Relaxed structures: I41md NbP(001) on I-42d AgInSe2(110)

9 cells of NbP(001) on 2 of AgInSe2(110), with [2-10] along [1-11]; the film is strained by +4.0% and −1.9% in the plane and −0.8% along its normal. The learned potential PET-MAD placed the film on the substrate, for up to three pairs of terminations. DFT then relaxed up to 6 Å on each side of the interface, with the rest of the substrate held and the rest of the film rigid, and the same atoms of each slab alone.

The interface (22 Ag, 22 In, 45 Nb, 45 P and 44 Se atoms), relaxed in r2SCAN+rVV10:
178
Lattice="7.312 0 0 2.9604 13.9615 0 0 0 50.4" pbc="T T F"
Se 2.698 6.185 7.045
Se 7.834 13.165 7.045
Se 7.332 2.693 7.593
Se 5.156 9.674 7.593
In 6.842 0.235 8.175
Ag 2.326 3.939 8.218
In 4.666 7.216 8.175
Ag 7.462 10.92 8.218
Ag 1.826 6.789 9.423
Ag 6.963 13.77 9.423
In 6.206 3.61 9.726
Se 6.456 6.192 9.717
In 4.03 10.591 9.726
Se 4.28 13.173 9.717
Se 3.831 2.529 9.8
Se 8.967 9.51 9.8
Se 7.407 2.654 11.848
Se 5.231 9.635 11.848
Ag 7.294 0.004 11.873
In 2.56 3.462 11.87
Se 2.64 6.073 11.863
Ag 5.119 6.985 11.873
In 7.696 10.443 11.87
Se 7.776 13.054 11.863
In 3.656 0 14.033
Se 3.74 2.599 14.01
Ag 6.224 3.49 14.033
In 1.48 6.981 14.033
Se 8.877 9.58 14.01
Ag 4.048 10.471 14.033
Se 6.336 6.127 14.056
Se 4.16 13.107 14.056
In 0 0 16.2
Se 7.396 2.599 16.223
Ag 2.568 3.49 16.2
Se 2.68 6.127 16.177
In 5.136 6.981 16.2
Se 5.221 9.58 16.223
Ag 7.704 10.471 16.2
Se 7.816 13.107 16.177
Se 6.309 6.09 18.344
Se 4.133 13.07 18.344
Ag 3.656 0 18.367
Se 3.768 2.636 18.39
In 6.224 3.49 18.367
Ag 1.48 6.981 18.367
Se 8.904 9.617 18.39
In 4.048 10.471 18.367
Ag 0 0 20.533
Se 7.424 2.636 20.51
In 2.568 3.49 20.533
Ag 5.136 6.981 20.533
Se 5.248 9.617 20.51
In 7.704 10.471 20.533
Se 2.653 6.09 20.556
Se 7.789 13.07 20.556
In 3.656 0 22.7
Se 3.74 2.599 22.677
Ag 6.224 3.49 22.7
Se 6.336 6.127 22.723
In 1.48 6.981 22.7
Se 8.877 9.58 22.677
Ag 4.048 10.471 22.7
Se 4.16 13.107 22.723
Ag 2.329 3.49 24.653
In 7.252 0.017 24.844
Se 2.761 6.103 24.794
Se 5.372 9.561 24.798
Ag 7.788 10.648 24.844
Se 7.23 2.587 24.948
In 5.205 6.972 24.885
Se 7.709 13.224 24.95
Se 8.988 9.328 26.761
In 4.028 10.354 26.838
Se 6.59 5.973 26.851
Ag 3.418 0.331 26.981
Se 3.462 2.988 26.983
Se 4.008 13.018 26.99
In 5.986 3.445 27.112
Ag 1.925 6.617 27.293
Se 7.401 2.52 29.083
In 2.817 4.468 29.122
Se 3.884 7.004 29.17
Se 5.194 10.526 29.215
Ag 9.958 12.582 29.212
Ag 7.282 6.703 29.31
In 8.665 9.77 29.319
Se 4.214 0.352 29.561
Nb 6.414 1.188 31.15
Nb 7.894 4.312 31.14
Nb 4.986 5.799 31.204
Nb 2.094 7.53 31.19
Nb 6.495 9.07 31.182
Nb 3.548 10.514 31.23
Nb 7.981 12.153 31.248
Nb 3.584 2.684 31.271
Nb 5.159 13.642 31.289
P 1.361 1.972 32.08
P 5.74 3.523 32.095
P 2.764 5.086 32.095
P 7.185 6.676 32.054
P 4.318 8.223 32.124
P 2.888 12.883 32.102
P 8.662 9.773 32.189
P 5.786 11.341 32.16
P 4.322 0.436 32.322
Nb 0.623 0.462 33.993
Nb 2.08 3.563 33.973
Nb 6.479 5.105 33.975
Nb 3.55 6.658 33.968
Nb 7.938 8.21 34.016
Nb 5.03 9.763 34.013
Nb 9.419 11.338 34.028
Nb 5.026 2.033 34.05
Nb 6.496 12.853 34.064
P 4.278 4.35 34.946
P 1.356 5.891 34.94
P 5.743 7.417 34.947
P 2.809 1.245 34.968
P 7.22 2.801 34.955
P 2.829 8.983 34.954
P 7.228 10.531 34.972
P 4.293 12.085 34.968
P 8.714 13.649 34.974
Nb 4.273 0.459 36.864
Nb 1.352 2.01 36.864
Nb 5.743 3.561 36.864
Nb 2.822 5.112 36.864
Nb 7.213 6.664 36.864
Nb 4.293 8.215 36.864
Nb 8.684 9.766 36.864
Nb 5.763 11.318 36.864
Nb 2.842 12.869 36.864
P 6.47 1.234 37.79
P 3.549 2.785 37.79
P 7.94 4.337 37.79
P 5.019 5.888 37.79
P 2.098 7.439 37.79
P 6.489 8.99 37.79
P 3.569 10.542 37.79
P 7.96 12.093 37.79
P 5.039 13.644 37.79
Nb 2.817 1.233 39.657
Nb 7.208 2.784 39.657
Nb 4.287 4.336 39.657
Nb 1.366 5.887 39.657
Nb 5.757 7.438 39.657
Nb 2.836 8.99 39.657
Nb 7.228 10.541 39.657
Nb 4.307 12.092 39.657
Nb 8.698 13.643 39.657
P 0.621 0.459 40.62
P 5.012 2.01 40.62
P 2.091 3.561 40.62
P 6.482 5.112 40.62
P 3.561 6.664 40.62
P 7.952 8.215 40.62
P 5.032 9.766 40.62
P 9.423 11.318 40.62
P 6.502 12.869 40.62
Nb 6.474 1.231 42.558
Nb 3.553 2.783 42.558
Nb 7.944 4.334 42.558
Nb 5.024 5.885 42.558
Nb 2.103 7.436 42.558
Nb 6.494 8.988 42.558
Nb 3.573 10.539 42.558
Nb 7.964 12.09 42.558
Nb 5.043 13.642 42.558
P 4.277 0.455 43.423
P 1.356 2.006 43.423
P 5.747 3.558 43.423
P 2.826 5.109 43.423
P 7.218 6.66 43.423
P 4.297 8.211 43.423
P 8.688 9.763 43.423
P 5.767 11.314 43.423
P 2.846 12.865 43.423

The strained slab of I41md NbP(001) alone (45 Nb and 45 P atoms), relaxed in r2SCAN+rVV10:
90
Lattice="7.312 0 0 2.9604 13.9615 0 0 0 25.6" pbc="T T F"
Nb 6.484 1.245 6.695
Nb 3.565 2.795 6.676
Nb 7.956 4.346 6.696
Nb 5.034 5.899 6.677
Nb 2.115 7.447 6.692
Nb 6.503 9.004 6.682
Nb 3.587 10.548 6.686
Nb 7.973 12.106 6.689
Nb 5.056 13.651 6.679
P 4.285 0.471 7.492
P 1.373 2.017 7.489
P 5.755 3.574 7.491
P 2.844 5.12 7.492
P 7.226 6.676 7.489
P 4.312 8.223 7.493
P 8.7 9.777 7.487
P 5.779 11.328 7.494
P 2.861 12.877 7.488
Nb 0.634 0.469 9.386
Nb 5.024 2.02 9.388
Nb 2.104 3.571 9.387
Nb 6.494 5.123 9.387
Nb 3.574 6.674 9.388
Nb 7.965 8.225 9.386
Nb 5.044 9.776 9.388
Nb 9.435 11.328 9.386
Nb 6.514 12.879 9.388
P 2.829 1.244 10.333
P 7.22 2.796 10.333
P 4.299 4.347 10.333
P 1.378 5.898 10.333
P 5.77 7.45 10.333
P 2.848 9.001 10.333
P 7.24 10.552 10.333
P 4.318 12.103 10.333
P 8.71 13.655 10.333
Nb 4.289 0.469 12.234
Nb 1.368 2.02 12.234
Nb 5.759 3.571 12.234
Nb 2.839 5.123 12.234
Nb 7.23 6.674 12.234
Nb 4.309 8.225 12.234
Nb 8.7 9.777 12.234
Nb 5.779 11.328 12.234
Nb 2.858 12.879 12.234
P 6.486 1.244 13.16
P 3.565 2.796 13.16
P 7.956 4.347 13.16
P 5.035 5.898 13.16
P 2.114 7.449 13.16
P 6.505 9.001 13.16
P 3.585 10.552 13.16
P 7.976 12.103 13.16
P 5.055 13.655 13.16
Nb 2.833 1.244 15.028
Nb 7.224 2.795 15.028
Nb 4.303 4.346 15.028
Nb 1.382 5.897 15.028
Nb 5.773 7.449 15.028
Nb 2.853 9 15.028
Nb 7.244 10.551 15.028
Nb 4.323 12.102 15.028
Nb 8.714 13.654 15.028
P 0.637 0.469 15.99
P 5.028 2.02 15.99
P 2.107 3.571 15.99
P 6.498 5.123 15.99
P 3.577 6.674 15.99
P 7.969 8.225 15.99
P 5.048 9.777 15.99
P 9.439 11.328 15.99
P 6.518 12.879 15.99
Nb 6.49 1.242 17.928
Nb 3.57 2.793 17.928
Nb 7.961 4.344 17.928
Nb 5.04 5.896 17.928
Nb 2.119 7.447 17.928
Nb 6.51 8.998 17.928
Nb 3.589 10.549 17.928
Nb 7.98 12.101 17.928
Nb 5.06 13.652 17.928
P 4.293 0.465 18.793
P 1.372 2.017 18.793
P 5.763 3.568 18.793
P 2.842 5.119 18.793
P 7.234 6.67 18.793
P 4.313 8.222 18.793
P 8.704 9.773 18.793
P 5.783 11.324 18.793
P 2.862 12.876 18.793
